Relaxed crystal structures

HoP (Fm-3m), relaxed in r2SCAN:
{"group": "Fm-3m", "cell": {"a": 5.635}, "sites": [["Ho", "4a", 0, 0, 0], ["P", "4b", 0.5, 0.5, 0.5]]}
